Relaxed structures: amorphous Ge8S65Te27

A learned potential made each cell by melting and quenching, and DFT then relaxed it at 0 K.

A cell of the glass, with its volume free (Ge8S65Te27), relaxed in r2SCAN+rVV10:
100
Lattice="14.5239 0 0 0 14.5239 0 0 0 14.5239" pbc="T T T"
Ge 10.255 10.301 0.069
Te 5.596 3.149 0.199
Te 1.704 4.505 0.476
Te 13.73 13.202 1.126
S 5.144 8.543 1.158
Te 8.469 0.614 1.517
S 5.997 12.144 1.752
S 3.369 5.418 1.91
Te 2.189 0.954 2.017
S 4.925 4.074 2.293
S 8.216 7.057 2.305
S 12.973 2.643 2.365
Te 7.227 9.073 2.461
S 11.335 3.904 2.566
Te 10.906 10.032 2.561
S 0.229 9.069 2.732
Te 4.823 0.821 2.872
S 7.925 2.533 2.964
Te 1.055 12.487 3.058
S 12.291 0.995 3.34
S 4.996 12.962 3.333
S 10.881 12.306 3.356
S 1.601 7.876 3.725
S 0.656 6.018 3.817
S 14.305 10.58 4.023
S 8.989 12.714 4.043
Te 1.188 0.842 4.611
S 13.37 6.144 4.645
S 5.699 6.78 4.585
S 5.841 8.779 4.582
S 8.897 2.125 4.698
Ge 10.813 3.337 4.733
Te 7.969 6.031 5.209
S 12.304 1.74 5.267
S 1.429 3.096 5.455
S 10.807 4.935 6.203
Te 8.639 11.689 6.195
S 13.124 12.88 6.332
Te 3.623 3.225 6.577
S 1.934 11.885 6.748
Te 1.057 8.616 6.911
Te 13.516 5.27 6.973
Te 4.03 0.679 7.323
S 6.765 3.369 7.336
S 7.181 5.353 7.416
S 1.234 6.263 7.399
S 11.485 9.826 7.471
Te 0.492 13.74 7.481
Te 5.107 10.673 7.563
S 9.833 13.105 7.706
Ge 11.791 11.995 7.922
Te 8.592 2.173 8.422
S 12.175 6.668 8.433
S 3.224 11.87 8.408
S 4.671 8.558 8.629
S 12.493 1.301 8.802
Ge 12.808 8.764 8.94
S 8.836 7.915 9.086
S 0.4 9.335 9.137
S 1.493 2.421 9.232
S 12.735 12.201 9.947
Te 2.903 0.553 10.013
Ge 14.026 2.174 10.227
S 7.228 7.241 10.213
Te 4.44 4.665 10.331
S 5.784 8.673 10.367
Ge 12.248 14.315 10.444
S 6.649 14.481 10.442
S 9.008 10.966 10.517
S 13.589 4.312 10.749
Te 8.138 3.361 10.817
Ge 9.884 8.914 10.812
S 12.095 8.863 11.048
S 5.147 13.308 11.005
S 10.131 14.419 11.124
Te 5.563 2.253 11.206
S 11.585 4.367 11.194
S 2.268 4.574 11.405
S 13.808 0.627 11.83
S 3.068 10.877 11.986
Ge 9.772 12.405 12.032
S 2.715 8.92 12.371
S 9.179 7.767 12.63
S 2.053 5.833 12.994
S 2.611 0.348 13.168
S 5.563 6.295 13.201
S 11.455 11.741 13.349
S 14.389 9.902 13.547
Te 0.638 12.23 13.491
Te 4.704 13.959 13.526
Te 11.388 4.242 13.599
S 8.17 12.725 13.602
S 6.989 4.91 13.822
S 11.021 1.899 13.854
S 6.047 8.124 13.884
S 10.705 8.179 13.943
S 8.964 1.669 13.975
S 8.086 10.717 14.027
S 1.566 8.918 14.097
Te 4.405 11.337 14.408

A cell of the glass, with its volume free (Ge8S65Te27), relaxed in r2SCAN+rVV10:
100
Lattice="14.2769 0 0 0 14.2769 0 0 0 14.2769" pbc="T T T"
Te 4.709 0.574 0.342
S 0.525 1.47 0.328
S 7.071 1.529 0.496
S 8.225 8.269 0.642
S 11.653 3.896 0.771
Ge 13.585 5.11 1.237
S 6.806 6.831 1.23
S 3.662 3.865 1.604
S 3.682 7.96 1.627
S 0.442 14.166 1.569
Te 12.134 7.231 1.875
Te 7.374 10.104 1.96
Te 10.554 10.521 2.01
S 12.981 11.234 1.993
S 9.735 1.255 2.347
S 4.284 1.966 2.276
Te 1.359 8.105 2.445
S 11.61 0.884 2.961
S 0.014 3.919 2.994
S 14.113 10.205 3.272
Te 2.291 4.636 3.414
Te 9.615 5.495 3.446
Te 8.365 13.657 3.406
Te 0.93 0.44 3.94
S 10.078 12.17 3.872
S 6.297 4.213 3.975
S 3.161 13.9 4.018
S 5 10.834 4.1
Te 7.309 8.6 4.356
Te 2.727 11.443 4.379
S 2.282 8.655 4.564
S 11.935 1.935 4.72
S 9.467 7.594 4.66
S 8.181 4.075 4.778
S 5.157 5.342 5.248
S 13.737 7.113 5.394
S 12.408 5.739 5.954
S 5.883 13.387 6.049
Te 4.151 2.053 6.083
S 12.055 10.426 6.256
Te 11.494 0.241 6.415
S 0.737 3.368 6.453
S 9.113 0.533 6.645
Te 1.732 6.729 6.57
Te 5.464 11 6.68
S 4.986 4.147 6.939
S 1.963 1.92 7.173
S 13.729 9.925 7.339
S 6.077 8.281 7.374
S 11.292 6.497 7.549
S 10.616 10.561 7.703
S 0.786 4.892 7.848
S 7.863 8.002 8.236
S 0.093 11.71 8.162
S 8.961 3.83 8.274
Ge 5.936 13.658 8.256
Ge 8.888 1.595 8.585
S 12.553 3.217 8.581
S 10.769 12.445 8.568
S 6.795 11.669 8.76
S 3.729 13.729 8.793
Te 2.535 9.21 8.868
Te 4.132 6.994 9.141
S 6.733 1.261 9.153
Ge 11.653 5.123 9.319
S 13.695 0.228 9.552
Ge 12.789 12.436 9.66
S 9.593 4.599 10.059
Ge 12.157 1.711 10.156
S 7.667 8.856 10.186
Te 12.231 8.419 10.326
S 10.093 0.89 10.375
Te 6.025 4.44 10.548
S 2.231 4.062 10.686
S 2.312 6.118 10.7
Ge 3.731 12.538 10.673
S 12.92 6.152 10.836
S 3.689 10.321 10.772
S 8.396 7.501 11.5
S 12.588 11.833 11.715
S 12.947 2.902 11.921
S 1.991 13.328 11.879
S 5.031 2.817 12.012
Te 5.889 13.298 11.971
Te 9.336 11.488 12.14
Ge 6.576 6.334 12.255
S 3.078 3.464 12.432
S 5.08 7.959 12.606
Te 6.748 10.84 12.872
Te 12.183 9.303 12.978
S 8.361 0.975 13.349
Te 0.86 8.738 13.329
S 2.625 12.214 13.514
S 0.599 5.335 13.839
Te 3.303 6.802 13.783
S 11.349 7.165 13.885
Te 12.385 1.882 14.037
S 7.217 5.344 14.198
S 1.17 11.051 14.243
Te 9.696 13.238 14.194

A cell of the glass, with its volume free (Ge8S65Te27), relaxed in r2SCAN+rVV10:
100
Lattice="14.4216 0 0 0 14.4216 0 0 0 14.4216" pbc="T T T"
Te 3.63 6.865 0.108
S 0.43 10.87 0.074
Te 10.799 0.805 0.177
Te 12.384 4.274 0.217
Te 6.652 0.664 0.294
Te 6.156 5.94 0.301
S 1.164 14.112 0.293
S 3.705 10.549 0.83
S 8.981 11.746 0.878
S 3.125 14.119 1.019
S 9.643 7.426 1.399
S 5.682 10.056 1.36
S 7.578 2.629 1.747
S 12.245 11.875 1.706
S 13.258 7.816 1.823
Te 8.802 13.983 1.756
S 14.33 11.487 1.861
S 4.39 3.141 2.098
S 1.12 2.493 2.34
S 11.698 4.49 2.494
Ge 11.435 6.725 2.546
Te 3.306 12.199 2.495
Te 5.798 7.353 2.818
S 2.655 3.755 2.927
S 2.011 8.214 2.926
S 0.95 0.876 3.623
S 12.066 0.727 3.717
S 5.783 14.386 3.695
Te 6.381 2.33 3.824
Ge 14.359 7.962 3.76
S 6.785 5.303 3.941
Te 11.664 12.725 3.862
S 2.975 9.408 4.241
S 8.905 1.816 4.492
Te 7.907 10.762 4.472
S 10.864 7.359 4.59
S 13.736 1.186 4.808
S 14.357 6.018 4.83
S 13.675 9.737 4.907
Te 4.618 8.068 5.596
Ge 12.361 6.209 5.807
S 3.434 14.342 5.922
Te 3.925 4.132 6.04
S 6.536 5.445 5.961
Te 5.629 10.755 5.951
Te 9.205 4.578 6.216
Te 5.907 14.044 6.196
S 9.523 10.509 6.295
S 11.689 4.188 6.362
S 1.675 3.329 6.69
Te 9.39 1.453 6.83
S 10.503 13.644 6.772
S 1.934 11.664 6.933
Ge 13.821 9.1 7.051
S 2.339 13.612 7.433
S 9.329 12.106 7.526
S 1.425 8.386 7.561
S 12.529 7.381 7.683
S 1.177 4.974 7.808
S 13.052 10.995 7.958
S 9.444 5.973 8.283
S 4.324 4.933 8.383
S 6.721 7.768 8.478
Te 2.863 10.144 8.674
Te 13.174 2.262 8.769
S 7.619 5.946 9.099
S 2.529 4.629 9.324
Te 5.737 13.744 9.347
S 4.223 1.394 9.404
S 10.673 8.911 9.778
Ge 12.521 10.166 9.949
S 11.89 13.352 9.881
S 9.52 2.738 9.99
Te 14.022 0.149 10.243
S 6.251 8.766 10.157
Te 11.709 3.658 10.587
Te 4.129 7.493 10.611
S 1.252 10.474 10.606
Te 4.166 12.007 10.642
S 14.328 8.971 10.722
Te 2.631 0.972 11.032
S 12.145 11.923 11.301
S 8.554 11.213 11.551
Ge 9.818 9.395 11.765
Te 8.292 1.913 11.91
S 5.095 3.916 12.089
S 8.646 7.568 12.357
S 9.82 0.137 12.547
S 3.403 8.497 12.629
S 2.281 5.43 12.826
S 12.148 7.663 13.122
Te 3.983 2.343 13.242
S 11.479 9.603 13.28
S 0.967 12.714 13.324
S 5.981 12.926 13.419
Ge 7.568 11.475 13.544
S 10.209 4.549 13.601
S 1.793 3.751 13.704
Ge 10.188 6.771 13.755
S 6.687 9.456 14.123

A cell of the glass, with its volume free (Ge8S65Te27), relaxed in r2SCAN+rVV10:
100
Lattice="14.1404 0 0 0 14.1404 0 0 0 14.1404" pbc="T T T"
Ge 13.841 3.48 0.039
Te 9.016 1.673 0.362
S 11.728 4.005 0.515
Ge 6.263 7.507 0.467
S 1.019 5.221 0.572
S 5.234 12.738 0.667
S 9.379 11.41 0.805
S 0.219 1.494 0.92
S 3.549 13.843 0.907
Te 6.524 1.774 1.273
S 3.545 9.411 1.427
S 12.635 7.347 1.572
Te 1.273 10.571 1.835
S 8.276 12.772 1.869
S 13.009 12.049 1.982
S 3.549 3.045 2.187
S 8.544 4.489 2.381
Ge 2.086 4.727 2.448
S 6.634 3.966 2.556
Te 11.923 5.131 2.662
S 6.447 7.625 2.713
Te 8.829 7.59 2.915
S 3.091 6.626 3.149
S 11.953 8.517 3.098
Te 10.623 13.916 3.151
S 9.244 10.028 3.364
Te 7.023 11.038 3.475
Te 1.352 8.138 3.814
S 12.742 0.805 4.171
S 0.955 3.836 4.166
Ge 2.82 2.574 4.274
Te 9.877 3.513 4.309
S 9.155 1.22 4.422
S 6.062 13.325 4.414
S 2.368 0.423 4.689
Te 11.674 7.25 5.159
S 3.516 11.482 5.331
S 12.301 2.221 5.484
S 6.735 9.977 5.736
S 4.356 3.125 5.786
S 4.984 6.862 5.767
S 14.034 10.145 5.832
S 5.096 12.67 6.005
S 1.04 0.664 6.269
S 8.581 9.677 6.511
Te 14.106 7.768 6.612
Te 11.999 11.163 6.629
Te 3.43 5.111 6.837
Te 3.485 9.694 7.042
S 13.883 4.692 7.237
S 11.669 1.226 7.274
S 7.519 2.317 7.354
Te 8.129 5.857 7.433
S 6.166 7.283 7.371
S 6.153 0.973 7.966
S 9.274 12.474 8.049
S 1.922 0.967 8.051
S 10.574 2.682 8.143
S 13.036 12.448 8.438
S 7.447 3.949 8.71
S 12.547 5.292 8.671
S 2.69 7.443 8.698
Te 1.686 3.381 8.784
Te 10.784 8.61 8.858
Te 8.454 10.342 9.043
Te 2.426 11.408 8.961
S 11.802 3.602 9.532
S 9.409 13.893 9.484
Te 4.526 6.313 9.742
Ge 7.144 14.116 9.777
Te 0.585 9.652 9.929
S 12.907 11.359 10.114
S 3.767 2.627 10.236
S 6.368 12.157 10.173
S 9.738 6.934 10.268
S 5.376 8.204 11.083
S 2.652 5.502 11.21
S 6.75 1.386 11.517
S 14.114 1.428 11.48
S 9.72 10.63 11.458
S 3.542 8.849 11.84
Te 8.653 2.816 11.88
S 14.035 3.448 11.926
S 3.353 3.715 11.931
Te 13.404 6.744 11.861
S 3.701 10.848 12.073
Te 10.757 6.899 12.477
Te 9.236 12.53 12.708
Te 6.088 4.753 12.769
S 11.464 13.57 12.863
S 0.723 12.556 13.001
Ge 1.081 0.576 13.207
S 3.329 0.713 13.225
S 12.44 10.067 13.158
Te 0.43 9.049 13.473
S 7.871 6.257 13.696
S 6.581 9.603 13.791
S 4.518 6.267 14.028
Ge 12.857 12.159 13.958
Ge 4.633 10.645 14.125

A cell of the glass, with its volume free (Ge8S65Te27), relaxed in r2SCAN+rVV10:
100
Lattice="14.3427 0 0 0 14.3427 0 0 0 14.3427" pbc="T T T"
S 12.31 6.598 0.138
S 8.789 7.14 0.627
S 1.675 14.099 0.752
Te 12.552 13.008 0.988
S 9.644 0.272 1.263
Ge 8.73 2.358 1.312
Te 10.592 9.047 1.423
S 1.906 10.416 1.387
S 8.619 10.346 1.827
S 9.805 4.124 1.985
S 5.322 11.331 2.002
Te 3.493 3.302 2.129
Te 14.089 3.313 2.183
S 6.886 1.942 2.435
Te 4.473 7.039 2.495
Te 3.062 13.676 2.694
Te 5.977 4.203 2.835
S 13.834 5.644 2.836
S 6.559 8.13 3.022
S 11.709 10.977 2.964
Te 6.66 12.758 3.269
Te 1.022 11.386 3.468
S 3.05 8.505 3.781
S 13.306 10.069 3.815
S 12.587 0.403 3.9
S 2.006 0.783 4.222
Te 12.451 2.916 4.474
S 12.733 5.584 4.501
Te 9.448 6.653 4.688
S 7.162 7.457 4.862
S 5.159 13.433 5.048
Te 8.727 4.028 5.149
S 1.935 4.864 5.422
Te 14.267 14.073 5.448
Te 8.586 11.066 5.496
Te 4.842 2.593 5.565
S 3.028 7.846 5.728
S 1.312 6.799 5.975
S 6.416 10.156 6.077
S 7.864 1.051 6.326
S 5.426 4.708 6.568
S 11.589 9.005 6.816
Ge 5.42 12.002 6.789
Te 0.882 3.382 6.939
S 12.713 12.448 6.887
Te 9.856 14.168 6.868
S 7.374 4.484 7.14
S 3.261 11.667 7.342
S 4.373 1.236 7.535
S 11.365 1.774 7.463
Te 11.212 6.762 7.56
S 0.582 9.515 7.807
Te 10.003 10.553 7.837
Ge 6.467 0.641 8.061
S 10.232 3.3 8.182
S 7.553 7.789 8.437
S 6.524 12.804 8.565
S 12.834 13.281 8.729
S 2.327 3.609 8.927
S 3.583 7.506 8.909
S 13.157 6.601 9.144
Ge 2.259 9.276 9.27
S 3.421 11.206 9.348
S 1.509 14.27 9.447
Ge 13.732 8.695 9.528
S 6.772 9.32 9.586
S 0.245 12.67 9.635
S 7.023 1.719 9.944
S 8.04 6.479 9.914
S 1.098 4.177 10.416
Ge 5.159 7.988 10.409
S 12.097 9.969 10.411
Te 9.796 3.153 10.551
S 6.149 5.937 10.592
S 14.269 2.488 10.813
Te 4.791 1.743 10.955
S 1.026 8.822 11.076
S 1.247 0.98 11.202
S 11.589 4.607 11.426
Te 10.745 8.238 11.513
S 8.548 13.511 12.036
S 4.401 8.863 12.318
Te 9.639 11.31 12.335
S 2.514 12.055 12.329
S 11.75 0.729 12.577
S 12.777 7.364 12.721
S 4.477 12.416 12.759
Te 4.92 0.417 13.296
S 9.27 6.203 13.262
Ge 9.638 0.56 13.382
S 8.455 2.5 13.387
S 1.743 3.101 13.64
Te 6.448 8.293 13.565
S 13.601 11.737 13.582
Te 11.014 4.43 13.833
S 3.467 4.051 14.132
S 0.243 4.371 14.138
Te 7.438 10.913 14.056
S 12.933 0.879 14.226
Ge 1.374 12.022 14.279

A cell of the glass, with its volume free (Ge8S65Te27), relaxed in r2SCAN+rVV10:
100
Lattice="14.3759 0 0 0 14.3759 0 0 0 14.3759" pbc="T T T"
S 8.002 1.672 0.069
S 8.672 12.835 0.081
Te 5.063 3.664 0.241
S 8.363 5.039 0.154
S 6.466 5.681 0.445
S 7.136 9.701 0.488
S 3.716 10.556 0.451
S 4.466 12.444 0.739
S 1.691 10.649 0.833
S 11.786 3.957 1.283
S 6.612 2.268 1.465
Ge 7.523 11.624 1.582
S 13.781 14.006 1.65
S 10.808 0.521 2.09
S 6.704 8.553 2.141
S 10.301 7.971 2.381
S 1.203 9.431 2.426
S 5.636 12.48 2.437
S 12.415 5.504 2.49
S 12.109 13.379 2.641
S 14.222 1.343 2.728
Ge 12.141 2.238 2.728
Ge 8.583 8.977 3.31
S 8.839 11.212 3.337
S 3.824 0.863 3.383
S 8.91 4.807 3.434
Te 12.277 9.088 3.48
S 3.054 5.895 3.561
S 1.222 6.533 3.966
Ge 10.996 5.033 4.173
Te 0.44 10.932 4.165
Te 4.46 9.65 4.307
S 7.31 0.67 4.362
S 5.767 3.862 4.504
S 2.375 0.178 4.668
S 11.824 3.022 4.78
Ge 5.341 1.681 4.858
Te 4.662 7.042 5.037
Ge 7.899 3.841 5.175
S 8.078 7.967 5.232
S 11.187 9.826 5.5
S 8.48 1.718 5.69
Te 0.282 5.23 5.956
S 11.372 6.166 6.04
Te 2.502 10.489 6.074
S 12.235 14.211 6.096
Ge 10.08 8.005 6.222
S 14.149 13.42 6.395
Te 3.616 13.486 6.457
Te 2.337 3.621 6.613
S 7.287 11.026 6.697
Te 8.873 12.83 6.754
S 4.67 1.372 6.933
S 7.992 5 7.114
Te 0.508 7.529 7.647
S 12.673 3.11 7.903
S 13.968 12.228 8.031
Te 11.606 0.921 8.138
S 9.091 3.828 8.386
S 9.567 8.13 8.364
Te 5.666 11.696 8.359
S 4.573 8.046 8.577
Te 3.284 5.894 8.668
S 5.333 4.633 8.923
Te 10.245 12.233 9.043
Te 7.924 1.836 9.175
Te 11.588 9.075 9.355
Te 13.087 6.716 9.541
S 14.35 13.526 9.604
Te 14.236 3.262 9.723
S 3.549 13.357 10.137
S 1.208 10.16 10.3
Te 4.474 2.96 10.518
S 4.373 8.712 10.505
Te 6.975 10.951 10.664
S 8.529 12.796 10.684
Ge 1.569 12.394 10.762
S 13.738 10.123 11.104
S 6.755 2.471 11.195
S 12.357 3.579 11.326
S 5.398 7.543 11.742
S 12.195 13.009 12.009
S 4.415 13.561 11.993
S 10.884 0.212 12.078
S 1.261 4.499 12.199
Te 9.02 5.099 12.185
S 10.281 7.106 12.151
Te 3.484 5.664 12.291
S 3.786 0.962 12.751
S 1.321 12.607 12.892
Te 1.233 0.851 13.109
Te 12.242 1.962 13.071
Te 12.588 6.559 13.068
S 2.441 7.713 13.272
S 11.042 10.273 13.431
Te 13.263 9.094 13.629
S 7.415 14.249 13.667
S 11.964 12.058 13.827
S 1.364 3.311 13.852
S 0.853 7.14 14.364
